Relaxed structures from a DFT study of amorphous W2N

They can include metastable forms and reference structures, such as a clean host or a free molecule. Learned potentials proposed many of the starting structures, and made any amorphous part.

A host's cell (36 N and 72 W atoms), relaxed in r2SCAN with forces of up to 0.28 eV/Å left:
108
Lattice="11.2979 0.0015 0.185 0.0006 11.2636 0.0506 0.1837 0.0491 11.0177" pbc="T T T"
W 3.066 0.764 0.143
N 3.491 10.035 0.171
N 7.266 0.586 0.528
N 7.162 7.846 0.574
W 6.769 9.838 0.565
W 10.642 4.341 0.686
N 1.992 8.033 0.692
N 7.202 3.122 0.757
W 3.448 5.372 0.94
W 10.954 1.193 1.138
N 1.292 5.165 1.096
W 8.559 6.476 1.146
W 0.27 7.046 1.163
W 1.612 9.899 1.311
W 1.668 3.097 1.427
W 5.718 1.523 1.54
W 5.919 4.556 1.519
N 8.533 9.829 1.683
W 5.617 7.403 1.764
W 4.442 9.938 2.02
N 11.084 10.627 2.033
W 8.213 0.484 2.268
W 8.378 4.008 2.315
N 9.379 2.049 2.584
W 2.925 7.745 2.583
W 10.173 8.864 2.619
N 0.792 1.684 2.688
W 3.024 0.884 2.761
W 3.874 3.323 2.935
N 8.656 7.541 3.098
W 1.725 5.327 3.202
W 10.185 5.942 3.322
N 6.786 1.594 3.36
W 10.667 3.308 3.485
W 4.538 5.761 3.65
W 7.222 6.214 3.63
W 7.58 9.338 3.607
W 0.55 11.068 3.622
W 5.5 0.148 3.927
W 0.754 7.995 4.168
N 8.814 11.041 4.231
W 6.191 3.32 4.357
W 8.478 1.907 4.538
W 1.501 2.603 4.524
W 5.16 8.361 4.491
W 2.846 9.821 4.495
N 2.177 0.636 4.722
W 8.563 4.576 5.227
W 9.424 7.5 5.214
N 6.397 9.975 5.181
W 0.295 5.189 5.397
W 2.882 6.962 5.425
N 0.849 9.772 5.383
W 10.035 10.045 5.408
W 3.315 4.297 5.463
W 3.811 1.605 5.588
N 7.689 6.607 6.026
W 5.729 5.89 6.107
W 10.541 2.696 6.226
N 6.796 4.076 6.271
W 0.793 0.474 6.434
N 8.693 1.511 6.435
W 4.692 10.45 6.41
W 7.212 8.56 6.518
N 8.71 9.994 7.017
N 9.478 4.28 7.113
W 1.971 9.201 7.088
N 5.025 1.2 7.243
W 5.193 3.361 7.269
N 2.748 7.313 7.442
W 1.647 3.331 7.456
W 9.169 6.24 7.588
W 0.767 6.607 7.577
W 4.723 7.862 7.596
W 9.685 0.353 7.706
W 8.037 2.969 7.66
N 5.9 9.594 7.787
W 3.4 5.402 7.974
W 10.153 8.725 8.025
W 3.181 0.797 8.2
N 1.24 1.323 8.157
N 7.525 5.763 8.712
W 7.647 10.022 8.814
N 7.924 1.274 8.926
W 10.49 3.957 8.893
N 2.327 10.058 8.854
N 6.536 3.457 8.96
W 5.834 1.455 9.132
W 4.453 10.015 9.221
W 5.633 5.474 9.317
N 9.772 10.4 9.382
W 0.505 10.876 9.366
N 5.634 7.451 9.466
W 7.766 7.624 9.632
W 3.624 3.261 9.802
W 1.269 8.373 9.828
W 1.121 2.253 9.922
W 1.557 5.15 9.957
N 3.159 6.378 10.014
W 10.408 6.578 10.021
N 6.123 10.796 9.955
W 8.094 4.581 10.306
W 8.622 2.01 10.636
N 10.493 2.627 10.649
N 4.926 1.85 10.785
N 4.944 4.426 10.846
W 4.053 7.986 10.775
W 9.923 9.072 10.87

A host's cell (36 N and 72 W atoms), relaxed in r2SCAN with forces of up to 0.30 eV/Å left:
108
Lattice="11.3429 0.0958 0.1849 0.0939 11.2047 -0.1757 0.1806 -0.1729 11.2109" pbc="T T T"
W 5.386 9.262 0.145
N 9.087 7.541 0.151
W 10.548 6.112 0.302
W 7.632 6.126 0.441
W 11.078 0.311 0.499
W 10.31 3.049 0.544
W 0.794 8.797 0.507
W 1.789 2.007 0.63
W 2.125 6.343 0.638
W 3.628 3.966 0.837
W 4.984 6.504 0.871
N 10.434 9.683 1.094
W 4.774 1.131 1.308
N 7.227 9.408 1.326
N 4.039 10.446 1.502
N 8.794 0.44 1.592
W 7.565 2.074 1.582
W 0.961 4.344 1.865
W 8.854 8.313 1.931
W 3.326 8.506 1.942
N 1.537 7.79 2.096
N 9.328 2.926 2.329
W 9.21 5.052 2.304
W 2.117 11.113 2.272
W 6.154 4.5 2.598
W 6.377 8.149 2.811
W 10.456 10.634 2.813
W 7.566 10.79 2.79
N 5.244 6.353 2.943
W 11.244 6.937 2.862
W 11.362 2.216 3.059
W 3.068 2.594 3.057
W 3.329 5.456 3.059
N 10.086 8.469 3.506
N 0.731 10.136 3.544
N 1.223 5.622 3.587
W 4.678 10.264 3.589
W 5.689 1.708 3.704
N 7.798 5.227 3.78
N 1.73 1.327 3.925
W 8.207 3.165 4.101
N 9.079 10.969 4.222
W 8.879 6.917 4.35
N 6.255 -0.001 4.477
N 6.196 3.5 4.461
N 2.767 4.033 4.502
W 10.916 4.897 4.639
W 4.144 7.449 4.577
W 2.082 9.471 4.645
N 10.4 2.95 4.739
N 5.632 8.788 4.699
N 2.3 7.621 5.229
W 3.111 0.548 5.332
W 1.11 2.841 5.326
W 8.986 9.337 5.413
W 9.832 1.204 5.518
W 4.441 3.647 5.463
W 6.741 5.185 5.507
W 2.153 5.635 5.669
N 8.065 2.072 5.774
N 10 7.588 5.873
W 6.637 7.74 6.104
W 5.828 10.521 6.238
N 0.239 1.329 6.335
N 2.995 2.393 6.322
N 9.942 5.101 6.402
N 7.838 10.529 6.511
N 10.46 10.307 6.736
W 8.609 3.641 6.913
W 1.085 10.821 6.869
W 4.577 6.073 7.009
W 4.694 1.61 7.212
N 0.99 6.681 7.208
W 2.514 8.108 7.235
W 8.823 6.604 7.299
W 11.015 8.426 7.289
W 0.178 4.715 7.372
W 7.639 1.131 7.55
W 2.913 3.711 7.858
W 3.445 10.69 8.003
W 10.529 2.169 8.072
W 7.769 9.375 8.147
N 7.812 4.983 8.191
W 6.142 3.661 8.256
N 0.975 3.079 8.39
W 5.181 8.775 8.418
W 10.053 10.833 8.843
N 4.632 6.88 8.903
W 6.666 6.416 9.001
W 1.128 6.812 9.283
W 1.158 9.572 9.288
W 1.308 1.207 9.359
W 5.895 0.444 9.481
W 9.761 7.805 9.483
W 4.086 5.149 9.736
N 6.466 9.731 9.684
W 8.884 4.53 9.777
W 3.897 2.174 9.856
N 8.947 9.556 9.928
W 8.311 1.925 9.99
N 10.404 1.409 10.142
W 1.427 4.1 10.171
W 3.358 7.956 10.193
N 10.771 4.276 10.361
N 6.511 7.309 10.835
W 3.087 10.66 10.8
W 6.25 3.563 11.013
W 7.833 10.748 11.086
